Relaxed surfaces of CoGaMn (P3m1)

Miller indices refer to the conventional cell with roughly a = 4.1 Å, c = 5.0 Å. A slab's termination, or an adsorbate's site, needn't be the most stable one. Unless it was free, the lattice is the bulk crystal's, which may come from another functional.

A (11-20) slab with H added as an adsorbate (Co20Ga20HMn20, net moment 14.2 μB), relaxed in RPBE with the first 36 atoms held:
61
Lattice="5.1072 7.1421 0 -5.1072 7.1421 0 0 0 22.527" pbc="T T F"
Ga 0.9 2.261 5.555
Ga 0.9 9.403 5.555
Mn 1.674 4.761 5.814
Ga -0.881 4.856 5.774
Mn -2.417 7.186 5.816
Mn 2.691 7.186 5.816
Mn 1.674 11.903 5.814
Ga -0.881 11.998 5.774
Co -1.663 2.477 5.941
Co -1.663 9.619 5.941
Co -5.005 7.141 6.09
Co 0.102 7.141 6.09
Co -0.003 3.534 7.938
Mn -2.556 3.58 7.918
Mn 2.551 3.58 7.918
Mn -3.457 8.33 7.866
Mn 1.65 8.33 7.866
Co -0.003 10.677 7.938
Ga 0.854 5.883 8.007
Co -1.719 5.964 7.959
Co 3.388 5.964 7.959
Ga -0.943 8.358 7.961
Ga 4.165 8.358 7.961
Ga 0.854 13.026 8.007
Ga 0.828 2.357 10.013
Ga -0.897 4.733 10.013
Mn 1.721 4.711 10.013
Mn -2.622 7.138 10.013
Co -0.067 7.142 10.013
Mn 2.485 7.138 10.013
Co 5.041 7.142 10.013
Co -1.754 9.518 10.013
Ga 0.828 9.499 10.013
Co 3.353 9.518 10.013
Ga -0.897 11.875 10.013
Mn 1.721 11.853 10.013
Ga 0.849 5.883 12.023
Ga 0.844 13.029 12.002
Co -0.015 3.53 12.091
Mn 2.537 3.574 12.092
Co -1.732 5.962 12.057
Co 3.381 5.962 12.068
Ga 4.167 8.347 12.101
Ga -0.945 8.353 12.065
Co -0.005 10.676 12.088
Mn 2.543 10.718 12.109
Mn -3.456 8.329 12.155
Mn 1.649 8.331 12.165
Co 0.048 7.113 13.938
Co 0.068 14.143 13.994
Co -1.727 2.458 14.113
Co -1.755 9.554 14.077
Mn 1.588 4.694 14.211
Ga -0.953 4.839 14.235
Mn 2.629 7.142 14.215
Mn -2.45 7.153 14.224
Ga -0.979 11.896 14.199
Mn 1.598 11.864 14.193
Ga 0.821 2.188 14.463
Ga 0.819 9.372 14.479
H -3.964 6.39 15.078

A (11-20) slab with N added as an adsorbate (Co20Ga20Mn20N, net moment 13.6 μB), relaxed in RPBE with the first 36 atoms held:
61
Lattice="5.1072 7.1421 0 -5.1072 7.1421 0 0 0 22.527" pbc="T T F"
Ga 0.9 2.261 5.555
Ga 0.9 9.403 5.555
Mn 1.674 4.761 5.814
Ga -0.881 4.856 5.774
Mn -2.417 7.186 5.816
Mn 2.691 7.186 5.816
Mn 1.674 11.903 5.814
Ga -0.881 11.998 5.774
Co -1.663 2.477 5.941
Co -1.663 9.619 5.941
Co -5.005 7.141 6.09
Co 0.102 7.141 6.09
Co -0.003 3.534 7.938
Mn -2.556 3.58 7.918
Mn 2.551 3.58 7.918
Mn -3.457 8.33 7.866
Mn 1.65 8.33 7.866
Co -0.003 10.677 7.938
Ga 0.854 5.883 8.007
Co -1.719 5.964 7.959
Co 3.388 5.964 7.959
Ga -0.943 8.358 7.961
Ga 4.165 8.358 7.961
Ga 0.854 13.026 8.007
Ga 0.828 2.357 10.013
Ga -0.897 4.733 10.013
Mn 1.721 4.711 10.013
Mn -2.622 7.138 10.013
Co -0.067 7.142 10.013
Mn 2.485 7.138 10.013
Co 5.041 7.142 10.013
Co -1.754 9.518 10.013
Ga 0.828 9.499 10.013
Co 3.353 9.518 10.013
Ga -0.897 11.875 10.013
Mn 1.721 11.853 10.013
Ga 0.85 5.888 12.021
Co -1.739 5.974 12.045
Ga 0.845 13.014 12.037
Co -0.024 3.531 12.077
Mn 2.523 3.565 12.097
Co 3.38 5.956 12.069
Mn -3.427 8.319 12.12
Ga 4.192 8.328 12.107
Ga -0.931 8.353 12.052
Co -0.013 10.674 12.091
Mn 2.529 10.721 12.123
Mn 1.668 8.327 12.158
Co -0.006 7.09 13.937
Mn -2.496 7.123 14.143
Co -1.785 9.468 14.076
Co 3.36 9.543 14.119
Co 0.047 14.076 14.079
Mn 1.508 4.699 14.225
Ga -1.034 4.801 14.172
Mn 2.585 7.109 14.218
Ga -1.063 11.817 14.164
Mn 1.503 11.832 14.349
Ga 0.787 2.204 14.385
Ga 0.8 9.327 14.481
N -3.695 6.375 15.17

A (11-20) slab with N added as an adsorbate (Co20Ga20Mn20N, net moment 12.8 μB), relaxed in RPBE with the first 36 atoms held:
61
Lattice="5.1072 7.1421 0 -5.1072 7.1421 0 0 0 22.527" pbc="T T F"
Ga 0.9 2.261 5.555
Ga 0.9 9.403 5.555
Mn 1.674 4.761 5.814
Ga -0.881 4.856 5.774
Mn -2.417 7.186 5.816
Mn 2.691 7.186 5.816
Mn 1.674 11.903 5.814
Ga -0.881 11.998 5.774
Co -1.663 2.477 5.941
Co -1.663 9.619 5.941
Co -5.005 7.141 6.09
Co 0.102 7.141 6.09
Co -0.003 3.534 7.938
Mn -2.556 3.58 7.918
Mn 2.551 3.58 7.918
Mn -3.457 8.33 7.866
Mn 1.65 8.33 7.866
Co -0.003 10.677 7.938
Ga 0.854 5.883 8.007
Co -1.719 5.964 7.959
Co 3.388 5.964 7.959
Ga -0.943 8.358 7.961
Ga 4.165 8.358 7.961
Ga 0.854 13.026 8.007
Ga 0.828 2.357 10.013
Ga -0.897 4.733 10.013
Mn 1.721 4.711 10.013
Mn -2.622 7.138 10.013
Co -0.067 7.142 10.013
Mn 2.485 7.138 10.013
Co 5.041 7.142 10.013
Co -1.754 9.518 10.013
Ga 0.828 9.499 10.013
Co 3.353 9.518 10.013
Ga -0.897 11.875 10.013
Mn 1.721 11.853 10.013
Co 3.376 5.957 12.049
Ga -0.917 8.367 12.017
Ga 0.84 13.029 12.014
Co 0.02 3.546 12.067
Mn -2.543 3.582 12.121
Ga 0.851 5.913 12.076
Co -1.732 5.992 12.077
Mn 1.676 8.329 12.139
Ga 4.178 8.353 12.05
Mn -2.541 10.708 12.136
Co 0.011 10.673 12.104
Mn -3.435 8.317 12.152
Co -5.032 7.131 13.936
Co -1.587 2.438 14.09
Co 0.015 7.281 14.056
Mn 1.661 4.696 14.245
Mn -3.438 4.843 14.217
Ga -0.887 4.825 14.164
Mn -2.514 7.142 14.2
Mn 2.649 7.161 14.176
Co -1.513 9.516 14.16
Ga -0.898 11.973 14.223
Ga 1.068 9.526 14.381
Ga 0.92 2.229 14.46
N -1.279 7.984 15.115
